Relaxed surfaces of Pt5SiSc (P4/mmm)

Miller indices refer to the conventional cell with roughly a = 4.0 Å, c = 6.9 Å. A slab's termination, or an adsorbate's site, needn't be the most stable one. Unless it was free, the lattice is the bulk crystal's, which may come from another functional.

A (001) slab (20 Pt, 4 Sc and 4 Si atoms), relaxed in r2SCAN:
28
Lattice="5.5838 0 0 0 5.5838 0 0 0 28.9517" pbc="T T F"
Si 0 0 7.898
Pt 1.459 1.459 8.938
Pt 4.125 1.459 8.938
Pt 1.459 4.125 8.938
Pt 4.125 4.125 8.938
Pt 0 0 10.93
Sc 2.792 0 10.967
Sc 0 2.792 10.967
Pt 2.792 2.792 10.981
Pt 1.39 1.39 13.015
Pt 4.194 1.39 13.015
Pt 1.39 4.194 13.015
Pt 4.194 4.194 13.015
Si 0 0 14.497
Si 2.792 2.792 14.455
Pt 1.402 1.402 15.937
Pt 4.182 1.402 15.937
Pt 1.402 4.182 15.937
Pt 4.182 4.182 15.937
Pt 0 0 17.97
Sc 2.792 0 17.984
Sc 0 2.792 17.984
Pt 2.792 2.792 18.022
Pt 1.333 1.333 20.014
Pt 4.251 1.333 20.014
Pt 1.333 4.251 20.014
Pt 4.251 4.251 20.014
Si 2.792 2.792 21.054

A (001) slab (10 Pt, 2 Sc and 2 Si atoms), relaxed in r2SCAN with the first 7 atoms held:
14
Lattice="3.9483 0 0 0 3.9483 0 0 0 27.4894" pbc="T T F"
Pt 0 0 10.963
Sc 1.974 1.974 10.963
Pt 1.974 0 13.014
Pt 0 1.974 13.014
Si 0 0 14.476
Pt 1.974 0 15.938
Pt 0 1.974 15.938
Si 0 0 7.614
Pt 1.974 0 8.893
Pt 0 1.974 8.893
Pt 0 0 17.998
Sc 1.974 1.974 18.005
Pt 1.974 0 19.92
Pt 0 1.974 19.92

A (112) slab (25 Pt, 5 Sc and 5 Si atoms), relaxed in r2SCAN:
35
Lattice="5.5838 0 0 0 8.9744 0 0 0 24.0088" pbc="T T F"
Pt 1.347 3.005 7.49
Pt 4.237 3.005 7.49
Pt 0 5.42 7.598
Si 2.792 0.965 7.687
Sc 2.792 5.475 7.662
Pt 1.388 7.933 7.828
Pt 4.196 7.933 7.828
Pt 1.394 1.245 9.652
Pt 4.189 1.245 9.652
Sc 0 3.749 9.789
Pt 2.792 3.727 9.802
Si 0 8.228 9.799
Pt 1.401 6.216 10.02
Pt 4.183 6.216 10.02
Pt 1.393 8.532 11.826
Pt 4.19 8.532 11.826
Pt 0 2.026 12.004
Sc 2.792 2.026 12.004
Si 2.792 6.513 12.004
Pt 1.393 4.494 12.183
Pt 4.19 4.494 12.183
Pt 1.401 6.81 13.988
Pt 4.183 6.81 13.988
Sc 0 0.303 14.22
Pt 2.792 0.326 14.206
Si 0 4.799 14.21
Pt 1.394 2.807 14.357
Pt 4.189 2.807 14.357
Pt 1.388 5.094 16.18
Pt 4.196 5.094 16.18
Si 2.792 3.087 16.321
Sc 2.792 7.552 16.346
Pt 0 7.607 16.411
Pt 1.347 1.048 16.518
Pt 4.237 1.048 16.518

A (113) slab (60 Pt, 12 Sc and 12 Si atoms), relaxed in r2SCAN:
84
Lattice="5.5838 0 0 0 21.8645 0 0 0 25.6656" pbc="T T F"
Pt 1.482 4.625 7.562
Pt 4.102 4.625 7.562
Si 0 2.885 7.845
Pt 1.381 15.339 7.851
Pt 4.203 15.339 7.851
Sc 0 6.826 8.333
Pt 2.792 6.858 8.263
Pt 0 17.597 8.378
Sc 2.792 17.622 8.498
Pt 1.408 9.147 9.029
Pt 4.176 9.147 9.029
Pt 1.374 19.914 9.096
Pt 4.21 19.914 9.096
Si 0 11.102 9.28
Si 2.792 21.833 9.283
Pt 1.43 1.986 9.419
Pt 4.154 1.986 9.419
Pt 1.432 13.053 9.442
Pt 4.152 13.053 9.442
Pt 0 4.474 10.014
Sc 2.792 4.53 9.99
Sc 0 15.449 10.176
Pt 2.792 15.401 10.193
Pt 1.392 6.903 10.763
Pt 4.191 6.903 10.763
Pt 1.397 17.818 10.943
Pt 4.186 17.818 10.943
Si 2.792 8.931 10.998
Si 0 19.829 11.13
Pt 1.403 10.948 11.263
Pt 4.181 10.948 11.263
Pt 1.396 21.818 11.31
Pt 4.187 21.818 11.31
Sc 0 2.347 11.897
Pt 2.792 2.353 11.873
Pt 0 13.29 11.927
Sc 2.792 13.292 11.93
Pt 1.398 4.741 12.503
Pt 4.186 4.741 12.503
Si 0 6.774 12.742
Pt 1.396 15.667 12.656
Pt 4.187 15.667 12.656
Si 2.792 17.704 12.924
Pt 1.395 8.811 13.009
Pt 4.188 8.811 13.009
Pt 1.394 19.737 13.163
Pt 4.189 19.737 13.163
Sc 0 11.186 13.735
Pt 2.792 11.188 13.739
Pt 0 0.261 13.792
Sc 2.792 0.266 13.768
Pt 1.395 2.66 14.356
Pt 4.188 2.66 14.356
Pt 1.389 13.53 14.402
Pt 4.195 13.53 14.402
Si 2.792 4.65 14.536
Pt 1.394 6.66 14.723
Pt 4.189 6.66 14.723
Si 0 15.548 14.667
Pt 1.399 17.575 14.902
Pt 4.184 17.575 14.902
Sc 2.792 9.029 15.49
Pt 0 9.077 15.473
Sc 0 19.948 15.675
Pt 2.792 20.004 15.651
Pt 1.362 0.627 16.247
Pt 4.221 0.627 16.247
Pt 1.36 11.425 16.224
Pt 4.223 11.425 16.224
Si 0 2.646 16.383
Si 2.792 13.377 16.386
Pt 1.418 4.565 16.569
Pt 4.166 4.565 16.569
Pt 1.384 15.331 16.637
Pt 4.2 15.331 16.637
Sc 0 6.856 17.167
Pt 2.792 6.881 17.288
Sc 2.792 17.652 17.333
Pt 0 17.62 17.403
Pt 1.411 9.139 17.814
Pt 4.173 9.139 17.814
Si 2.792 21.594 17.82
Pt 1.31 19.853 18.104
Pt 4.274 19.853 18.104

A (111) slab (40 Pt, 8 Sc and 8 Si atoms), relaxed in r2SCAN:
56
Lattice="5.5838 0 0 0 15.1204 0 0 0 25.2782" pbc="T T F"
Si 0 3.036 7.782
Pt 1.44 1.279 8.212
Pt 4.143 1.279 8.212
Pt 1.427 8.942 8.399
Pt 4.157 8.942 8.399
Sc 0 14.018 8.747
Pt 2.792 13.979 8.728
Pt 0 6.572 8.753
Sc 2.792 6.604 8.823
Pt 1.41 4.196 9.216
Pt 4.173 4.196 9.216
Pt 1.459 11.665 9.27
Pt 4.125 11.665 9.27
Si 2.792 2.259 9.992
Si 0 9.873 10.092
Pt 1.399 0.338 10.784
Pt 4.185 0.338 10.784
Pt 1.397 7.931 10.898
Pt 4.187 7.931 10.898
Sc 0 5.518 11.305
Pt 2.792 5.505 11.348
Pt 0 13.022 11.297
Sc 2.792 13.033 11.293
Pt 1.404 3.079 11.839
Pt 4.18 3.079 11.839
Pt 1.395 10.641 11.936
Pt 4.189 10.641 11.936
Si 0 1.201 12.571
Si 2.792 8.765 12.708
Pt 1.397 14.444 13.342
Pt 4.187 14.444 13.342
Pt 1.388 6.887 13.439
Pt 4.195 6.887 13.439
Pt 0 4.46 13.93
Sc 2.792 4.448 13.974
Sc 0 12.053 13.986
Pt 2.792 12.064 13.981
Pt 1.395 2.034 14.38
Pt 4.189 2.034 14.38
Pt 1.393 9.628 14.495
Pt 4.191 9.628 14.495
Si 2.792 0.092 15.187
Si 0 7.706 15.286
Pt 1.333 13.421 16.008
Pt 4.251 13.421 16.008
Pt 1.381 5.769 16.063
Pt 4.202 5.769 16.063
Sc 0 3.362 16.455
Pt 2.792 3.393 16.525
Sc 2.792 11.068 16.532
Pt 0 11.107 16.551
Pt 1.365 1.023 16.879
Pt 4.219 1.023 16.879
Pt 1.352 8.687 17.066
Pt 4.232 8.687 17.066
Si 2.792 6.93 17.497
